Relaxed structures from a DFT study of Si(CH3)(OC(CH3)(CHC(CH3)(O))) adsorbed on Ir(111)

They can include metastable forms and reference structures, such as a clean host or a free molecule. Learned potentials proposed many of the starting structures, and made any amorphous part.

A slab (C6H10Ir96O2Si), relaxed in rev-vdW-DF2 with the first 64 atoms held:
115
Lattice="10.9144 0 0 -5.4572 9.4522 0 0 0 30" pbc="T T F"
Ir 1.364 0.788 6
Ir 4.093 0.788 6
Ir 6.822 0.788 6
Ir 9.55 0.788 6
Ir 0 3.151 6
Ir 2.729 3.151 6
Ir 5.457 3.151 6
Ir 8.186 3.151 6
Ir -1.364 5.514 6
Ir 1.364 5.514 6
Ir 4.093 5.514 6
Ir 6.822 5.514 6
Ir -2.729 7.877 6
Ir 0 7.877 6
Ir 2.729 7.877 6
Ir 5.457 7.877 6
Ir 0 0 8.228
Ir 2.729 0 8.228
Ir 5.457 0 8.228
Ir 8.186 0 8.228
Ir -1.364 2.363 8.228
Ir 1.364 2.363 8.228
Ir 4.093 2.363 8.228
Ir 6.822 2.363 8.228
Ir -2.729 4.726 8.228
Ir 0 4.726 8.228
Ir 2.729 4.726 8.228
Ir 5.457 4.726 8.228
Ir -4.093 7.089 8.228
Ir -1.364 7.089 8.228
Ir 1.364 7.089 8.228
Ir 4.093 7.089 8.228
Ir 0 1.575 10.456
Ir 2.729 1.575 10.456
Ir 5.457 1.575 10.456
Ir 8.186 1.575 10.456
Ir -1.364 3.938 10.456
Ir 1.364 3.938 10.456
Ir 4.093 3.938 10.456
Ir 6.822 3.938 10.456
Ir -2.729 6.301 10.456
Ir 0 6.301 10.456
Ir 2.729 6.301 10.456
Ir 5.457 6.301 10.456
Ir -4.093 8.665 10.456
Ir -1.364 8.665 10.456
Ir 1.364 8.665 10.456
Ir 4.093 8.665 10.456
Ir 1.364 0.788 12.684
Ir 4.093 0.788 12.684
Ir 6.822 0.788 12.684
Ir 9.55 0.788 12.684
Ir 0 3.151 12.684
Ir 2.729 3.151 12.684
Ir 5.457 3.151 12.684
Ir 8.186 3.151 12.684
Ir -1.364 5.514 12.684
Ir 1.364 5.514 12.684
Ir 4.093 5.514 12.684
Ir 6.822 5.514 12.684
Ir -2.729 7.877 12.684
Ir 0 7.877 12.684
Ir 2.729 7.877 12.684
Ir 5.457 7.877 12.684
Ir 2.742 0.023 14.923
Ir -1.361 2.365 14.891
Ir 1.39 2.36 14.919
Ir 4.1 2.364 14.935
Ir 6.814 2.365 14.911
Ir -2.726 4.723 14.878
Ir 0.011 4.719 14.919
Ir 2.729 4.699 14.94
Ir 5.448 4.702 14.924
Ir -4.09 7.084 14.894
Ir -1.368 7.097 14.906
Ir 1.368 7.081 14.9
Ir 4.099 7.07 14.896
Ir -5.444 9.448 14.885
Ir 0.007 9.447 14.88
Ir 2.727 9.45 14.891
Ir -0.014 1.536 17.05
Ir 5.491 1.516 17.125
Ir 8.239 1.545 17.079
Ir -1.373 3.943 17.055
Ir 1.327 3.96 17.128
Ir -2.725 6.299 17.076
Ir -0.01 6.325 17.076
Ir 2.742 6.32 17.075
Ir 5.471 6.316 17.085
Ir 1.381 8.637 17.073
Ir -4.089 8.657 17.08
Ir -1.351 8.665 17.082
Ir 4.106 8.65 17.075
Ir 2.746 1.586 17.223
Ir 4.104 3.953 17.2
Ir 6.854 3.973 17.15
Si 6.406 2.604 19.024
O 0.955 3.564 19.196
C 2.974 2.311 19.27
C 3.912 3.55 19.304
C 1.613 2.599 19.695
H 2.537 5.228 19.72
H 3.424 1.487 19.838
H 8.502 1.601 19.941
O 5.116 3.143 19.934
C 3.457 4.771 20.101
H 4.261 5.519 20.07
C 7.586 2.036 20.364
H 1.06 0.739 20.57
C 0.979 1.814 20.798
H -0.073 2.094 20.924
H 7.088 1.279 20.99
H 7.854 2.9 20.993
H 3.306 4.478 21.157
H 1.53 1.988 21.737

A slab (C6H10Ir96O2Si), relaxed in rev-vdW-DF2 with the first 64 atoms held:
115
Lattice="10.9144 0 0 -5.4572 9.4522 0 0 0 30" pbc="T T F"
Ir 1.364 0.788 6
Ir 4.093 0.788 6
Ir 6.822 0.788 6
Ir 9.55 0.788 6
Ir 0 3.151 6
Ir 2.729 3.151 6
Ir 5.457 3.151 6
Ir 8.186 3.151 6
Ir -1.364 5.514 6
Ir 1.364 5.514 6
Ir 4.093 5.514 6
Ir 6.822 5.514 6
Ir -2.729 7.877 6
Ir 0 7.877 6
Ir 2.729 7.877 6
Ir 5.457 7.877 6
Ir 0 0 8.228
Ir 2.729 0 8.228
Ir 5.457 0 8.228
Ir 8.186 0 8.228
Ir -1.364 2.363 8.228
Ir 1.364 2.363 8.228
Ir 4.093 2.363 8.228
Ir 6.822 2.363 8.228
Ir -2.729 4.726 8.228
Ir 0 4.726 8.228
Ir 2.729 4.726 8.228
Ir 5.457 4.726 8.228
Ir -4.093 7.089 8.228
Ir -1.364 7.089 8.228
Ir 1.364 7.089 8.228
Ir 4.093 7.089 8.228
Ir 0 1.575 10.456
Ir 2.729 1.575 10.456
Ir 5.457 1.575 10.456
Ir 8.186 1.575 10.456
Ir -1.364 3.938 10.456
Ir 1.364 3.938 10.456
Ir 4.093 3.938 10.456
Ir 6.822 3.938 10.456
Ir -2.729 6.301 10.456
Ir 0 6.301 10.456
Ir 2.729 6.301 10.456
Ir 5.457 6.301 10.456
Ir -4.093 8.665 10.456
Ir -1.364 8.665 10.456
Ir 1.364 8.665 10.456
Ir 4.093 8.665 10.456
Ir 1.364 0.788 12.684
Ir 4.093 0.788 12.684
Ir 6.822 0.788 12.684
Ir 9.55 0.788 12.684
Ir 0 3.151 12.684
Ir 2.729 3.151 12.684
Ir 5.457 3.151 12.684
Ir 8.186 3.151 12.684
Ir -1.364 5.514 12.684
Ir 1.364 5.514 12.684
Ir 4.093 5.514 12.684
Ir 6.822 5.514 12.684
Ir -2.729 7.877 12.684
Ir 0 7.877 12.684
Ir 2.729 7.877 12.684
Ir 5.457 7.877 12.684
Ir 9.551 2.348 14.886
Ir 1.366 2.356 14.892
Ir 4.103 2.358 14.9
Ir 6.828 2.352 14.903
Ir -2.727 4.743 14.914
Ir 0 4.733 14.891
Ir 2.744 4.733 14.896
Ir 5.468 4.725 14.874
Ir -4.081 7.094 14.941
Ir -1.369 7.101 14.928
Ir 1.375 7.097 14.894
Ir 4.114 7.097 14.918
Ir -2.723 9.44 14.908
Ir -0.01 9.436 14.928
Ir 2.73 9.441 14.898
Ir 5.466 9.431 14.92
Ir -0.01 1.602 17.062
Ir 2.761 1.624 17.052
Ir 5.471 1.574 17.083
Ir 8.201 1.565 17.078
Ir -1.343 3.913 17.061
Ir 1.375 3.943 17.07
Ir 4.117 3.942 17.071
Ir 6.82 3.912 17.071
Ir -2.716 6.253 17.127
Ir 0.045 6.284 17.066
Ir 2.718 6.285 17.083
Ir 5.471 6.258 17.145
Ir 1.382 8.655 17.087
Ir -4.056 8.741 17.154
Ir -1.355 8.658 17.23
Ir 4.097 8.683 17.212
Si 5.035 7.51 19.091
O -2.418 6.169 19.216
C -3.625 8.937 19.218
C -2.123 8.537 19.266
H 2.369 1.601 19.464
H 0.633 1.237 19.716
C -1.943 7.183 19.793
C 1.656 0.853 19.864
O -4.512 8.057 19.918
H -1.546 9.267 19.852
H 3.067 6.401 20.112
C 3.969 6.891 20.503
H 1.842 0.752 20.951
H -0.217 7.401 21.007
H 4.541 6.169 21.107
C -1.231 6.974 21.088
H 3.674 7.735 21.147
H -1.169 5.907 21.333
H -1.75 7.522 21.89

A slab (C6H10Ir96O2Si), relaxed in rev-vdW-DF2 with the first 64 atoms held:
115
Lattice="10.9144 0 0 -5.4572 9.4522 0 0 0 30" pbc="T T F"
Ir 1.364 0.788 6
Ir 4.093 0.788 6
Ir 6.822 0.788 6
Ir 9.55 0.788 6
Ir 0 3.151 6
Ir 2.729 3.151 6
Ir 5.457 3.151 6
Ir 8.186 3.151 6
Ir -1.364 5.514 6
Ir 1.364 5.514 6
Ir 4.093 5.514 6
Ir 6.822 5.514 6
Ir -2.729 7.877 6
Ir 0 7.877 6
Ir 2.729 7.877 6
Ir 5.457 7.877 6
Ir 0 0 8.228
Ir 2.729 0 8.228
Ir 5.457 0 8.228
Ir 8.186 0 8.228
Ir -1.364 2.363 8.228
Ir 1.364 2.363 8.228
Ir 4.093 2.363 8.228
Ir 6.822 2.363 8.228
Ir -2.729 4.726 8.228
Ir 0 4.726 8.228
Ir 2.729 4.726 8.228
Ir 5.457 4.726 8.228
Ir -4.093 7.089 8.228
Ir -1.364 7.089 8.228
Ir 1.364 7.089 8.228
Ir 4.093 7.089 8.228
Ir 0 1.575 10.456
Ir 2.729 1.575 10.456
Ir 5.457 1.575 10.456
Ir 8.186 1.575 10.456
Ir -1.364 3.938 10.456
Ir 1.364 3.938 10.456
Ir 4.093 3.938 10.456
Ir 6.822 3.938 10.456
Ir -2.729 6.301 10.456
Ir 0 6.301 10.456
Ir 2.729 6.301 10.456
Ir 5.457 6.301 10.456
Ir -4.093 8.665 10.456
Ir -1.364 8.665 10.456
Ir 1.364 8.665 10.456
Ir 4.093 8.665 10.456
Ir 1.364 0.788 12.684
Ir 4.093 0.788 12.684
Ir 6.822 0.788 12.684
Ir 9.55 0.788 12.684
Ir 0 3.151 12.684
Ir 2.729 3.151 12.684
Ir 5.457 3.151 12.684
Ir 8.186 3.151 12.684
Ir -1.364 5.514 12.684
Ir 1.364 5.514 12.684
Ir 4.093 5.514 12.684
Ir 6.822 5.514 12.684
Ir -2.729 7.877 12.684
Ir 0 7.877 12.684
Ir 2.729 7.877 12.684
Ir 5.457 7.877 12.684
Ir -1.36 2.364 14.895
Ir 1.371 2.362 14.887
Ir 4.104 2.368 14.906
Ir 6.822 2.352 14.871
Ir -2.725 4.743 14.901
Ir -0.001 4.726 14.903
Ir 2.737 4.727 14.889
Ir 5.467 4.716 14.91
Ir -4.082 7.089 14.92
Ir -1.378 7.091 14.929
Ir 1.362 7.081 14.903
Ir 4.117 7.071 14.923
Ir -5.437 9.443 14.914
Ir -2.725 9.442 14.924
Ir -0.017 9.444 14.928
Ir 2.736 9.447 14.896
Ir 8.205 1.548 17.077
Ir 0.007 1.592 17.072
Ir 2.731 1.619 17.063
Ir 5.476 1.56 17.068
Ir -1.333 3.929 17.081
Ir 1.387 3.935 17.081
Ir 6.928 3.853 17.108
Ir 0.01 6.276 17.084
Ir 2.706 6.303 17.077
Ir 5.42 6.336 17.086
Ir -1.32 8.646 17.135
Ir 1.394 8.656 17.076
Ir 4.087 8.671 17.069
Ir 4.078 3.932 17.207
Ir -2.757 6.276 17.188
Ir -4.092 8.702 17.184
Si 5.62 4.313 18.961
C -3.548 6.583 19.149
O 5.99 6.021 19.216
C -3.821 8.075 19.245
O -1.538 8.832 19.242
C -2.76 8.992 19.597
H -4.754 8.283 19.787
H -2.561 4.912 20.118
H 2.979 1.584 20.192
C -2.7 5.994 20.258
H -1.707 6.463 20.25
C 2.405 0.7 20.505
H 1.334 0.937 20.529
H 5.329 2.473 20.564
C 5.482 3.557 20.666
H 4.625 3.994 21.202
H -3.178 6.179 21.239
H 6.396 3.739 21.251
H 2.73 0.425 21.523

A slab (C6H10Ir96O2Si), relaxed in rev-vdW-DF2 with the first 64 atoms held:
115
Lattice="10.9144 0 0 -5.4572 9.4522 0 0 0 30" pbc="T T F"
Ir 1.364 0.788 6
Ir 4.093 0.788 6
Ir 6.822 0.788 6
Ir 9.55 0.788 6
Ir 0 3.151 6
Ir 2.729 3.151 6
Ir 5.457 3.151 6
Ir 8.186 3.151 6
Ir -1.364 5.514 6
Ir 1.364 5.514 6
Ir 4.093 5.514 6
Ir 6.822 5.514 6
Ir -2.729 7.877 6
Ir 0 7.877 6
Ir 2.729 7.877 6
Ir 5.457 7.877 6
Ir 0 0 8.228
Ir 2.729 0 8.228
Ir 5.457 0 8.228
Ir 8.186 0 8.228
Ir -1.364 2.363 8.228
Ir 1.364 2.363 8.228
Ir 4.093 2.363 8.228
Ir 6.822 2.363 8.228
Ir -2.729 4.726 8.228
Ir 0 4.726 8.228
Ir 2.729 4.726 8.228
Ir 5.457 4.726 8.228
Ir -4.093 7.089 8.228
Ir -1.364 7.089 8.228
Ir 1.364 7.089 8.228
Ir 4.093 7.089 8.228
Ir 0 1.575 10.456
Ir 2.729 1.575 10.456
Ir 5.457 1.575 10.456
Ir 8.186 1.575 10.456
Ir -1.364 3.938 10.456
Ir 1.364 3.938 10.456
Ir 4.093 3.938 10.456
Ir 6.822 3.938 10.456
Ir -2.729 6.301 10.456
Ir 0 6.301 10.456
Ir 2.729 6.301 10.456
Ir 5.457 6.301 10.456
Ir -4.093 8.665 10.456
Ir -1.364 8.665 10.456
Ir 1.364 8.665 10.456
Ir 4.093 8.665 10.456
Ir 1.364 0.788 12.684
Ir 4.093 0.788 12.684
Ir 6.822 0.788 12.684
Ir 9.55 0.788 12.684
Ir 0 3.151 12.684
Ir 2.729 3.151 12.684
Ir 5.457 3.151 12.684
Ir 8.186 3.151 12.684
Ir -1.364 5.514 12.684
Ir 1.364 5.514 12.684
Ir 4.093 5.514 12.684
Ir 6.822 5.514 12.684
Ir -2.729 7.877 12.684
Ir 0 7.877 12.684
Ir 2.729 7.877 12.684
Ir 5.457 7.877 12.684
Ir 4.076 2.329 14.936
Ir 6.811 2.349 14.894
Ir -1.358 2.355 14.912
Ir 1.379 2.352 14.907
Ir -2.725 4.739 14.891
Ir 0.007 4.725 14.885
Ir 2.726 4.726 14.892
Ir 5.459 4.724 14.889
Ir -4.072 7.094 14.897
Ir -1.349 7.107 14.926
Ir 1.355 7.095 14.91
Ir 4.093 7.092 14.889
Ir -5.441 9.443 14.909
Ir -2.723 9.439 14.91
Ir -0.013 9.425 14.94
Ir 2.733 9.444 14.888
Ir -0.037 1.605 17.068
Ir 2.702 1.606 17.127
Ir 5.483 1.592 17.072
Ir 8.178 1.569 17.079
Ir -1.369 3.942 17.075
Ir 4.111 3.948 17.072
Ir 6.827 3.938 17.076
Ir 1.363 3.951 17.063
Ir -2.727 6.265 17.065
Ir 2.781 6.274 17.082
Ir 5.465 6.295 17.075
Ir -4.12 8.666 17.144
Ir 4.103 8.659 17.07
Ir -0.006 6.257 17.155
Ir 1.413 8.678 17.163
Ir -1.346 8.685 17.317
O 1.992 1.204 19.026
Si 0.938 7.31 19.054
C -3.656 9.295 19.157
C -2.407 8.485 19.261
H -2.575 7.438 19.542
C -1.085 8.97 19.535
H 5.733 1.167 19.756
H 3.997 1.654 19.795
H 10.714 0.034 19.939
H 2.867 5.948 19.905
C 4.716 0.881 20.076
O -0.206 8.031 20.059
H 6.001 7.884 20.22
C -4.721 8.966 20.185
C 2.059 6.548 20.348
H 1.453 5.901 21.002
H 2.502 7.352 20.956
H 4.74 0.794 21.177
H -4.38 9.303 21.18

A slab (C6H10Ir96O2Si), relaxed in rev-vdW-DF2 with the first 64 atoms held:
115
Lattice="10.9144 0 0 -5.4572 9.4522 0 0 0 30" pbc="T T F"
Ir 1.364 0.788 6
Ir 4.093 0.788 6
Ir 6.822 0.788 6
Ir 9.55 0.788 6
Ir 0 3.151 6
Ir 2.729 3.151 6
Ir 5.457 3.151 6
Ir 8.186 3.151 6
Ir -1.364 5.514 6
Ir 1.364 5.514 6
Ir 4.093 5.514 6
Ir 6.822 5.514 6
Ir -2.729 7.877 6
Ir 0 7.877 6
Ir 2.729 7.877 6
Ir 5.457 7.877 6
Ir 0 0 8.228
Ir 2.729 0 8.228
Ir 5.457 0 8.228
Ir 8.186 0 8.228
Ir -1.364 2.363 8.228
Ir 1.364 2.363 8.228
Ir 4.093 2.363 8.228
Ir 6.822 2.363 8.228
Ir -2.729 4.726 8.228
Ir 0 4.726 8.228
Ir 2.729 4.726 8.228
Ir 5.457 4.726 8.228
Ir -4.093 7.089 8.228
Ir -1.364 7.089 8.228
Ir 1.364 7.089 8.228
Ir 4.093 7.089 8.228
Ir 0 1.575 10.456
Ir 2.729 1.575 10.456
Ir 5.457 1.575 10.456
Ir 8.186 1.575 10.456
Ir -1.364 3.938 10.456
Ir 1.364 3.938 10.456
Ir 4.093 3.938 10.456
Ir 6.822 3.938 10.456
Ir -2.729 6.301 10.456
Ir 0 6.301 10.456
Ir 2.729 6.301 10.456
Ir 5.457 6.301 10.456
Ir -4.093 8.665 10.456
Ir -1.364 8.665 10.456
Ir 1.364 8.665 10.456
Ir 4.093 8.665 10.456
Ir 1.364 0.788 12.684
Ir 4.093 0.788 12.684
Ir 6.822 0.788 12.684
Ir 9.55 0.788 12.684
Ir 0 3.151 12.684
Ir 2.729 3.151 12.684
Ir 5.457 3.151 12.684
Ir 8.186 3.151 12.684
Ir -1.364 5.514 12.684
Ir 1.364 5.514 12.684
Ir 4.093 5.514 12.684
Ir 6.822 5.514 12.684
Ir -2.729 7.877 12.684
Ir 0 7.877 12.684
Ir 2.729 7.877 12.684
Ir 5.457 7.877 12.684
Ir -1.349 2.37 14.895
Ir 1.375 2.362 14.875
Ir 4.094 2.38 14.914
Ir 6.822 2.37 14.891
Ir -2.718 4.734 14.894
Ir 0.021 4.734 14.918
Ir 2.74 4.731 14.941
Ir 5.452 4.738 14.928
Ir -1.363 7.078 14.898
Ir 1.373 7.067 14.92
Ir 4.099 7.077 14.908
Ir 6.811 7.073 14.928
Ir -5.447 9.447 14.9
Ir -2.722 9.441 14.903
Ir 0.001 9.437 14.886
Ir 2.731 9.445 14.892
Ir 2.727 1.549 17.071
Ir 0.024 1.579 17.071
Ir 5.479 1.55 17.06
Ir 8.196 1.58 17.07
Ir -1.375 3.922 17.083
Ir 1.378 3.895 17.145
Ir 4.106 3.89 17.127
Ir 6.867 3.921 17.066
Ir -2.71 6.292 17.087
Ir -4.079 8.663 17.083
Ir -1.349 8.654 17.078
Ir 1.354 8.691 17.062
Ir 4.125 8.713 17.052
Ir 0.004 6.32 17.212
Ir 5.467 6.295 17.229
Ir 2.766 6.378 17.154
Si 0.943 5.147 19.091
O 4.405 3.807 19.216
C 3.197 6.574 19.218
C 4.699 6.175 19.266
H 3.733 8.69 19.464
H 1.998 8.325 19.716
C 4.883 4.821 19.79
O 2.311 5.693 19.918
H 5.277 6.906 19.851
C 3.02 7.942 19.864
H -1.026 4.039 20.113
C -0.123 4.53 20.504
H 6.617 5.042 20.994
H 3.206 7.841 20.95
H 0.449 3.808 21.108
C 5.606 4.611 21.08
H -0.418 5.374 21.147
H 5.673 3.545 21.323
H 5.09 5.156 21.887
